Relaxed structures: P63/mmc TiSe(10-10) on Pm-3m TbMg(100)

5 cells of TiSe(10-10) on 8 of TbMg(100), with [1-21-3] along [010]; the film is strained by +0.4% and −0.8% in the plane and +0.2% along its normal. The learned potential PET-MAD placed the film on the substrate, for up to three pairs of terminations. DFT then relaxed up to 6 Å on each side of the interface, with the rest of the substrate held and the rest of the film rigid, and the same atoms of each slab alone.

The interface (32 Mg, 40 Se, 32 Tb and 40 Ti atoms), relaxed in r2SCAN+rVV10:
144
Lattice="7.577 0 0 0 15.154 0 0 0 40.32" pbc="T T F"
Mg 1.894 1.894 7.066
Mg 5.682 1.894 7.066
Mg 1.894 5.682 7.066
Mg 5.682 5.682 7.066
Mg 1.894 9.471 7.066
Mg 5.682 9.471 7.066
Mg 1.894 13.259 7.066
Mg 5.682 13.259 7.066
Tb 3.786 0 9.02
Tb 7.575 0 9.02
Tb 3.786 3.788 9.02
Tb 7.575 3.788 9.02
Tb 3.786 7.577 9.02
Tb 7.575 7.577 9.02
Tb 3.786 11.365 9.02
Tb 7.575 11.365 9.02
Mg 1.896 1.894 10.936
Mg 5.684 1.894 10.936
Mg 1.896 5.682 10.936
Mg 5.684 5.682 10.936
Mg 1.896 9.471 10.936
Mg 5.684 9.471 10.936
Mg 1.896 13.259 10.936
Mg 5.684 13.259 10.936
Tb 0 0 12.817
Tb 3.788 0 12.817
Tb 0 3.788 12.817
Tb 3.788 3.788 12.817
Tb 0 7.577 12.817
Tb 3.788 7.577 12.817
Tb 0 11.366 12.817
Tb 3.788 11.366 12.817
Mg 1.894 1.894 14.711
Mg 5.683 1.894 14.711
Mg 1.894 5.683 14.711
Mg 5.683 5.683 14.711
Mg 1.894 9.471 14.711
Mg 5.683 9.471 14.711
Mg 1.894 13.26 14.711
Mg 5.683 13.26 14.711
Tb 3.736 7.482 16.543
Tb 0.042 7.622 16.474
Tb 3.746 11.32 16.476
Tb 0.054 11.461 16.543
Tb 3.755 0.089 16.715
Tb 0.034 3.7 16.714
Tb 3.771 3.807 16.69
Tb 0.02 15.137 16.69
Mg 5.683 9.472 18.056
Mg 5.968 5.854 18.434
Mg 1.894 9.469 18.356
Mg 5.402 13.089 18.433
Mg 1.715 5.851 18.606
Mg 2.075 13.092 18.611
Mg 1.895 1.896 18.786
Mg 5.683 1.897 18.752
Tb 4.162 7.792 20.141
Tb 7.206 11.148 20.142
Tb 3.897 4.188 20.228
Tb 7.469 14.762 20.231
Tb 0.723 8.03 21.095
Tb 3.062 10.9 21.096
Tb 7.343 4.622 21.221
Tb 4.038 14.289 21.238
Se 5.682 9.466 22.107
Se 1.454 0.32 22.329
Se 2.343 3.451 22.326
Se 4.427 6.153 22.274
Se 6.919 12.79 22.269
Ti 2.035 5.875 23.287
Ti 3.423 8.433 23.313
Ti 0.363 10.505 23.309
Ti 1.743 13.048 23.28
Ti 3.435 1.396 23.538
Ti 0.358 2.381 23.537
Ti 4.826 4.041 23.534
Ti 6.399 7.112 23.496
Ti 4.962 11.809 23.499
Ti 6.541 14.895 23.543
Se 7.259 4.848 24.245
Se 1.057 8.051 24.156
Se 2.727 10.879 24.157
Se 4.107 14.079 24.25
Se 5.684 1.891 24.384
Se 3.345 4.954 25.333
Se 4.93 7.951 25.313
Se 6.436 10.98 25.314
Se 0.447 13.975 25.334
Se 1.896 1.888 25.434
Ti 5.699 5.664 26.19
Ti 2.638 7.245 26.175
Ti 1.149 11.684 26.179
Ti 5.668 13.267 26.194
Ti 7.207 1.113 26.277
Ti 4.16 2.663 26.278
Ti 1.097 4.145 26.322
Ti 7.207 8.717 26.253
Ti 4.158 10.213 26.252
Ti 2.693 14.786 26.325
Se 0.38 6.448 27.248
Se 3.408 12.482 27.249
Se 4.941 0.372 27.294
Se 6.426 3.406 27.294
Se 1.894 9.464 27.253
Se 1.138 0.374 28.293
Se 2.653 3.404 28.293
Se 4.168 6.435 28.293
Se 5.684 9.466 28.293
Se 7.199 12.497 28.293
Ti 3.375 1.149 29.308
Ti 0.414 2.629 29.306
Ti 4.89 4.18 29.308
Ti 1.93 5.66 29.306
Ti 6.405 7.21 29.308
Ti 3.445 8.691 29.306
Ti 0.344 10.241 29.308
Ti 4.961 11.721 29.306
Ti 1.859 13.272 29.308
Ti 6.476 14.752 29.306
Se 5.682 1.888 30.11
Se 7.198 4.919 30.11
Se 1.136 7.95 30.11
Se 2.652 10.981 30.11
Se 4.167 14.011 30.11
Se 1.895 1.896 31.424
Se 3.41 4.927 31.424
Se 4.926 7.958 31.424
Se 6.441 10.989 31.424
Se 0.38 14.019 31.424
Ti 7.027 1.227 32.013
Ti 4.345 2.565 32.014
Ti 0.966 4.258 32.013
Ti 5.861 5.595 32.014
Ti 2.481 7.288 32.013
Ti 7.376 8.626 32.014
Ti 3.996 10.319 32.013
Ti 1.314 11.657 32.014
Ti 5.512 13.35 32.013
Ti 2.83 14.688 32.014
Se 4.926 0.381 33.3
Se 6.442 3.412 33.3
Se 0.38 6.442 33.3
Se 1.895 9.473 33.3
Se 3.411 12.504 33.3

The strained slab of P63/mmc TiSe(10-10) alone (40 Se and 40 Ti atoms), relaxed in r2SCAN+rVV10:
80
Lattice="7.577 0 0 0 15.154 0 0 0 25.6" pbc="T T F"
Se 1.139 0.374 7.286
Se 2.654 3.405 7.286
Se 4.169 6.436 7.286
Se 5.685 9.466 7.286
Se 7.2 12.497 7.286
Ti 3.272 1.195 8.525
Ti 0.521 2.585 8.524
Ti 4.787 4.226 8.525
Ti 2.037 5.616 8.524
Ti 6.303 7.257 8.525
Ti 3.552 8.646 8.524
Ti 0.241 10.287 8.525
Ti 5.067 11.677 8.524
Ti 1.756 13.318 8.525
Ti 6.583 14.708 8.524
Se 5.685 1.889 9.139
Se 7.2 4.92 9.139
Se 1.139 7.95 9.139
Se 2.654 10.981 9.139
Se 4.169 14.012 9.139
Se 1.893 1.885 10.423
Se 3.409 4.916 10.423
Se 4.924 7.946 10.423
Se 6.439 10.977 10.423
Se 0.378 14.008 10.423
Ti 7.162 1.143 11.212
Ti 4.202 2.626 11.21
Ti 1.1 4.173 11.212
Ti 5.718 5.657 11.21
Ti 2.615 7.204 11.212
Ti 7.233 8.688 11.21
Ti 4.131 10.235 11.212
Ti 1.171 11.719 11.21
Ti 5.646 13.266 11.212
Ti 2.687 14.749 11.21
Se 4.924 0.369 12.258
Se 6.439 3.4 12.258
Se 0.378 6.431 12.258
Se 1.893 9.462 12.258
Se 3.408 12.492 12.258
Se 1.137 0.37 13.299
Se 2.652 3.4 13.299
Se 4.168 6.431 13.299
Se 5.683 9.462 13.299
Se 7.199 12.493 13.299
Ti 3.374 1.145 14.314
Ti 0.414 2.625 14.312
Ti 4.889 4.176 14.314
Ti 1.929 5.656 14.312
Ti 6.405 7.207 14.314
Ti 3.445 8.687 14.312
Ti 0.343 10.237 14.314
Ti 4.96 11.717 14.312
Ti 1.859 13.268 14.314
Ti 6.476 14.748 14.312
Se 5.682 1.884 15.116
Se 7.197 4.915 15.116
Se 1.136 7.946 15.116
Se 2.651 10.977 15.116
Se 4.166 14.008 15.116
Se 1.894 1.892 16.43
Se 3.41 4.923 16.43
Se 4.925 7.954 16.43
Se 6.441 10.985 16.43
Se 0.379 14.015 16.43
Ti 7.027 1.223 17.018
Ti 4.345 2.561 17.02
Ti 0.965 4.254 17.018
Ti 5.86 5.591 17.02
Ti 2.48 7.284 17.018
Ti 7.375 8.622 17.02
Ti 3.996 10.315 17.018
Ti 1.314 11.653 17.02
Ti 5.511 13.346 17.018
Ti 2.829 14.684 17.02
Se 4.926 0.377 18.306
Se 6.441 3.408 18.306
Se 0.379 6.438 18.306
Se 1.895 9.469 18.306
Se 3.41 12.5 18.306

The interface (32 Mg, 40 Se, 32 Tb and 40 Ti atoms), relaxed in r2SCAN+rVV10:
144
Lattice="7.577 0 0 0 15.154 0 0 0 38.4" pbc="T T F"
Tb 3.786 0.002 6.525
Tb 7.574 0.002 6.525
Tb 3.786 3.79 6.525
Tb 7.574 3.79 6.525
Tb 3.786 7.579 6.525
Tb 7.574 7.579 6.525
Tb 3.786 11.367 6.525
Tb 7.574 11.367 6.525
Mg 1.894 1.897 8.364
Mg 5.682 1.897 8.364
Mg 1.894 5.685 8.364
Mg 5.682 5.685 8.364
Mg 1.894 9.474 8.364
Mg 5.682 9.474 8.364
Mg 1.894 13.262 8.364
Mg 5.682 13.262 8.364
Tb 3.785 0.003 10.267
Tb 7.573 0.003 10.267
Tb 3.785 3.791 10.267
Tb 7.573 3.791 10.267
Tb 3.785 7.58 10.267
Tb 7.573 7.58 10.267
Tb 3.785 11.368 10.267
Tb 7.573 11.368 10.267
Mg 1.894 1.894 12.168
Mg 5.683 1.894 12.168
Mg 1.894 5.683 12.168
Mg 5.683 5.683 12.168
Mg 1.894 9.471 12.168
Mg 5.683 9.471 12.168
Mg 1.894 13.26 12.168
Mg 5.683 13.26 12.168
Tb 0 0 14.062
Tb 3.788 0 14.062
Tb 0 3.788 14.062
Tb 3.788 3.788 14.062
Tb 0 7.577 14.062
Tb 3.788 7.577 14.062
Tb 0 11.366 14.062
Tb 3.788 11.366 14.062
Mg 1.909 9.295 15.948
Mg 1.912 13.389 15.899
Mg 5.697 13.358 15.917
Mg 1.939 1.808 15.981
Mg 5.649 1.83 16.007
Mg 5.688 9.337 16.008
Mg 2.002 5.85 16.051
Mg 5.588 5.804 16.085
Tb 0.051 3.825 17.437
Tb 3.745 11.367 17.35
Tb 0.088 11.393 17.687
Tb 0.062 15.006 17.902
Tb 3.839 0.107 17.955
Tb 7.573 7.722 18.048
Tb 3.709 3.769 18.126
Tb 3.814 7.477 18.288
Mg 5.467 10.011 19.294
Mg 2.366 12.934 19.375
Mg 6.054 1.953 19.557
Mg 1.31 2.28 19.63
Mg 6.139 5.138 19.575
Mg 5.287 13.045 19.702
Mg 1.44 5.652 19.769
Mg 2.338 9.852 19.877
Se 3.637 1.898 20.534
Se 3.868 5.38 20.735
Se 5.977 7.963 20.701
Se 7.331 11.311 20.832
Se 1.086 14.571 20.804
Ti 2.127 3.857 21.933
Ti 3.679 7.736 21.94
Ti 3.515 14.748 21.853
Ti 5.209 3.373 21.966
Ti 0.451 8.741 22.019
Ti 5.04 10.204 22.103
Ti 2.062 12.3 22.119
Ti 6.728 6.035 22.195
Ti 6.705 13.727 22.182
Ti 0.477 1.41 22.251
Se 2.651 9.856 22.82
Se 5.704 0.772 22.89
Se 1.511 6.599 22.861
Se 4.463 12.652 22.855
Se 7.432 3.727 22.961
Se 2.192 0.598 23.891
Se 5.049 6.759 23.913
Se 6.693 9.707 23.937
Se 3.638 3.679 23.959
Se 0.523 12.809 24.009
Ti 7.426 7.369 24.72
Ti 4.34 9.066 24.729
Ti 2.859 13.452 24.795
Ti 7.371 15.132 24.763
Ti 1.338 2.862 24.852
Ti 5.903 4.494 24.879
Ti 1.365 10.571 24.92
Ti 5.854 11.972 24.906
Ti 4.385 1.424 25.024
Ti 2.847 5.967 24.991
Se 6.638 2.199 25.919
Se 0.605 5.173 25.912
Se 2.078 8.251 25.88
Se 3.616 11.251 25.914
Se 5.124 14.276 25.894
Se 2.851 2.171 26.925
Se 4.367 5.201 26.925
Se 5.882 8.232 26.925
Se 7.397 11.263 26.925
Se 1.336 14.294 26.925
Ti 0.612 1.395 27.938
Ti 5.088 2.946 27.94
Ti 2.128 4.426 27.938
Ti 6.603 5.977 27.94
Ti 3.643 7.457 27.938
Ti 0.542 9.008 27.94
Ti 5.159 10.488 27.938
Ti 2.057 12.038 27.94
Ti 6.674 13.518 27.938
Ti 3.572 15.069 27.94
Se 5.88 0.654 28.742
Se 7.396 3.685 28.742
Se 1.334 6.716 28.742
Se 2.85 9.747 28.742
Se 4.365 12.778 28.742
Se 2.093 0.662 30.056
Se 3.608 3.693 30.056
Se 5.124 6.724 30.056
Se 6.639 9.755 30.056
Se 0.578 12.786 30.056
Ti 4.543 1.331 30.646
Ti 1.163 3.024 30.645
Ti 6.058 4.362 30.646
Ti 2.679 6.055 30.645
Ti 7.574 7.392 30.646
Ti 4.194 9.085 30.645
Ti 1.512 10.423 30.646
Ti 5.71 12.116 30.645
Ti 3.028 13.454 30.646
Ti 7.225 15.147 30.645
Se 6.64 2.178 31.932
Se 0.578 5.208 31.932
Se 2.093 8.239 31.932
Se 3.609 11.27 31.932
Se 5.124 14.301 31.932
